Relaxed structures from a DFT study of N on C's site next to P on C's site in SiC (P63mc); 4H polytype, on the C site with 4 Si at 1.89 Å and the C site with 4 Si at 1.88 to 1.90 Å

They can include metastable forms, forms that only their symmetry keeps from distorting, and reference structures, such as a clean host or a free molecule. Many lattices were held, and may come from another functional. Learned potentials proposed many of the starting structures, and made any amorphous part.

A supercell with the defect (78 C, 1 N, 1 P and 80 Si atoms), relaxed in r2SCAN:
160
Lattice="-6.1558 10.6622 0 7.6948 -2.6655 -10.0772 -12.3116 -5.3311 0" pbc="T T T"
Si -3.085 -5.314 -10.052
Si -7.677 -2.684 -10.073
Si -6.12 -0.003 -10.074
Si -6.14 -5.323 -10.049
Si -9.059 -0.091 -9.998
Si -0.175 5.237 -10.004
Si -4.617 -7.463 -9.847
C -6.21 -5.286 -8.168
C -3.022 -5.287 -8.169
C -7.695 -2.655 -8.184
C -4.617 -2.662 -8.187
C 1.55 -2.667 -8.193
C 4.658 -2.666 -8.191
C -1.531 -2.648 -8.193
C -6.152 0.003 -8.183
C -3.081 0.002 -8.192
C 0.001 0.007 -8.195
C 3.074 -0.001 -8.194
C -7.734 2.667 -8.185
C -4.631 2.666 -8.187
C -1.553 2.659 -8.191
C 1.54 2.664 -8.193
C -6.153 5.329 -8.192
C -3.083 5.326 -8.188
C -9.211 -0.022 -8.142
C -0.027 5.301 -8.146
N -10.771 2.533 -8.039
Si -4.619 -6.18 -7.74
Si 0 -3.554 -7.567
Si -3.068 -3.539 -7.553
Si -4.615 -0.889 -7.555
Si -1.538 -0.879 -7.568
Si 1.539 -0.886 -7.571
Si 4.612 -0.875 -7.553
Si -6.17 1.776 -7.552
Si -3.092 1.772 -7.556
Si -0.005 1.781 -7.568
Si 3.083 1.774 -7.558
Si -4.625 4.443 -7.556
Si -3.064 7.105 -7.565
Si -6.164 -3.541 -7.541
Si -7.672 -0.902 -7.525
Si -9.227 1.736 -7.513
Si -1.568 4.421 -7.529
Si 1.539 4.425 -7.546
Si -7.693 4.458 -7.548
Si -0.007 7.065 -7.517
C -7.7 -6.226 -5.664
C -9.235 -3.555 -5.663
C -6.157 -3.552 -5.654
C -3.089 -3.551 -5.667
C -10.773 -0.889 -5.658
C -4.62 -0.889 -5.663
C -1.542 -0.884 -5.675
C 1.537 -0.886 -5.678
C -12.316 1.769 -5.652
C -6.16 1.776 -5.659
C -3.083 1.776 -5.662
C -0.003 1.793 -5.681
C -10.777 4.429 -5.738
C -7.694 4.44 -5.658
C -4.622 4.443 -5.66
C -6.159 7.107 -5.672
C -3.071 7.102 -5.675
C -7.689 -0.895 -5.642
C -9.231 1.771 -5.647
C -1.551 4.437 -5.648
Si -6.144 -5.344 -5.067
Si -1.553 -2.67 -5.069
Si -0.001 0.021 -5.077
Si -10.774 2.68 -5.052
Si -9.254 5.321 -5.071
Si -4.607 7.992 -5.073
Si -7.693 -2.673 -5.027
Si -4.622 -2.664 -5.037
Si -9.231 -0.006 -5.026
Si -6.153 0 -5.029
Si -3.082 -0.002 -5.044
Si 3.079 -0.004 -5.045
Si -7.692 2.668 -5.029
Si -4.619 2.665 -5.035
Si -1.544 2.664 -5.033
Si 1.539 2.666 -5.038
Si -6.16 5.332 -5.039
Si -3.084 5.331 -5.034
Si -0.003 5.324 -5.029
Si -1.541 7.996 -5.037
C -9.233 -5.337 -3.158
C -10.774 -2.66 -3.154
C -3.081 -0.004 -3.158
C 0 0.034 -3.201
C -13.848 2.662 -3.151
C -10.773 2.667 -3.16
C -1.539 2.669 -3.151
C -12.311 5.326 -3.164
C -9.242 5.328 -3.168
C -7.712 7.991 -3.182
C -4.602 7.991 -3.185
C -7.699 -2.669 -3.144
C -4.623 -2.667 -3.149
C -12.312 0 -3.15
C -9.232 0.001 -3.146
C -6.155 0.001 -3.144
C -7.693 2.668 -3.145
C -4.616 2.666 -3.147
C -6.157 5.335 -3.146
C -3.079 5.334 -3.149
Si -6.156 8.905 -2.714
Si -10.764 -4.435 -2.526
Si -7.694 -4.448 -2.523
Si -12.311 -1.775 -2.512
Si -9.235 -1.775 -2.509
Si -6.161 -1.779 -2.517
Si -3.089 -1.778 -2.526
Si -13.848 0.887 -2.517
Si -10.772 0.89 -2.521
Si -7.693 0.89 -2.516
Si -4.614 0.888 -2.516
Si -1.547 0.893 -2.526
Si -15.38 3.553 -2.526
Si -12.307 3.554 -2.525
Si -9.236 3.554 -2.526
Si -6.153 3.555 -2.517
Si -3.075 3.556 -2.51
Si -10.778 6.214 -2.528
Si -7.705 6.216 -2.533
Si -4.614 6.221 -2.523
C -10.705 -4.396 -0.652
C -1.603 0.928 -0.655
C -12.31 -1.758 -0.628
C -9.232 -1.755 -0.623
C -6.174 -1.775 -0.624
C -13.844 0.89 -0.622
C -10.77 0.891 -0.626
C -7.69 0.897 -0.624
C -4.62 0.889 -0.621
C -9.235 3.543 -0.63
C -15.339 3.553 -0.623
C -12.294 3.555 -0.627
C -6.151 3.559 -0.625
C -3.073 3.563 -0.623
C -13.847 6.218 -0.624
C -10.78 6.215 -0.629
C -7.719 6.188 -0.629
C -4.599 6.198 -0.624
C -9.285 8.881 -0.624
P -6.153 9.044 -0.542
Si -7.711 -2.662 -0.003
Si -12.306 0.001 0
Si -9.229 0.008 -0.003
Si -6.158 0.003 -0.003
Si -3.08 0.007 -0.007
Si -10.768 2.66 -0.002
Si -7.69 2.668 -0.005
Si -4.607 2.67 -0.003
Si -15.387 5.339 -0.003
Si -12.316 5.33 0
Si -9.258 5.305 -0.003
Si -6.154 5.329 0
Si -10.813 7.99 -0.001
